Relaxed crystal structures

Ba3NiO4 (R-3c), relaxed in HSEsol:
{"group": "R-3c", "cell": {"a": 7.754, "c": 16.393}, "sites": [["Ba", "18e", 0.4165, 0, 0.25], ["Ni", "6a", 0, 0, 0.25], ["O", "6b", 0, 0, 0], ["O", "18e", 0.767, 0, 0.25]]}

Ba8Mn8O21 (Pm), relaxed in r2SCAN:
{"group": "Pm", "cell": {"a": 5.673, "b": 9.29, "c": 9.854, "beta": 90.3}, "sites": [["Ba", "1a", 0, 0, 0], ["Ba", "1a", 0.4847, 0, 0.5016], ["Ba", "1b", 0.4965, 0.5, 0.8355], ["Ba", "1b", 0.984, 0.5, 0.3318], ["Ba", "2c", 0.4841, 0.2611, 0.1695], ["Ba", "2c", 0.9846, 0.223, 0.6617], ["Mn", "2c", 0.0034, 0.1386, 0.3355], ["Mn", "2c", 0.4898, 0.1388, 0.834], ["Mn", "2c", 0.505, 0.3604, 0.5042], ["Mn", "2c", 0.9885, 0.3561, 1.001], ["O", "1a", 0.223, 0, 0.2609], ["O", "1a", 0.2711, 0, 0.7629], ["O", "1a", 0.4957, 0, 0.9794], ["O", "1a", 0.7051, 0, 0.7605], ["O", "1a", 0.9845, 0, 0.4795], ["O", "1b", 0.2055, 0.5, 0.0599], ["O", "1b", 0.486, 0.5, 0.3632], ["O", "1b", 0.7246, 0.5, 0.5845], ["O", "1b", 0.7706, 0.5, 0.0571], ["O", "2c", 0.2399, 0.2524, 0.9112], ["O", "2c", 0.2438, 0.2647, 0.4307], ["O", "2c", 0.4838, 0.2516, 0.6724], ["O", "2c", 0.7394, 0.2522, 0.9099], ["O", "2c", 0.7423, 0.2367, 0.4076], ["O", "2c", 0.9799, 0.2385, 0.1703]]}
